Relaxed surfaces of LiCrO2 (R-3m)

Miller indices refer to the conventional cell with roughly a = 2.9 Å, c = 14.4 Å. A slab's termination, or an adsorbate's site, needn't be the most stable one. Unless it was free, the lattice is the bulk crystal's, which may come from another functional.

A (10-11) slab (12 Cr, 12 Li and 24 O atoms), relaxed in r2SCAN:
48
Lattice="5.0767 0 0 1.6304 5.5189 0 0 0 29.1265" pbc="T T F"
Li 5.624 2.843 7.445
O 4.07 1.872 7.762
O 4.906 4.531 7.797
Cr 2.695 0.718 8.41
Cr 3.434 3.533 8.459
O 1.783 2.478 8.963
O 2.661 5.266 9.049
Li 5.129 1.432 9.518
Li 5.986 4.322 9.531
O 3.302 0.51 10.216
O 4.082 3.256 10.234
Cr 2.502 2.224 10.845
Cr 3.343 4.991 10.862
O 0.942 1.196 11.503
O 1.76 3.958 11.491
Li 4.259 0.246 12.095
Li 5.068 2.999 12.079
O 3.284 2.052 12.668
O 4.113 4.81 12.696
Cr 1.716 1.022 13.33
Cr 2.531 3.783 13.324
O 0.95 2.742 13.969
O 1.768 5.504 13.974
Li 4.243 1.747 14.564
Li 5.058 4.507 14.564
O 2.459 0.752 15.16
O 3.272 3.509 15.154
Cr 1.693 2.472 15.798
Cr 2.509 5.23 15.805
O 6.004 4.203 16.432
O 5.202 1.442 16.46
Li 3.418 0.495 17.049
Li 4.227 3.248 17.033
O 2.467 2.298 17.625
O 3.28 5.055 17.637
Cr 0.907 1.27 18.283
Cr 1.697 4.022 18.267
O 4.404 0.238 18.895
O 5.184 2.984 18.913
Li 3.357 2.062 19.61
Li 4.131 4.691 19.597
O 2.379 3.747 20.08
O 1.626 1.017 20.165
Cr 5.791 2.776 20.718
Cr 6.682 5.48 20.669
O 5.21 4.482 21.331
O 4.416 1.622 21.366
Li 2.862 0.652 21.683
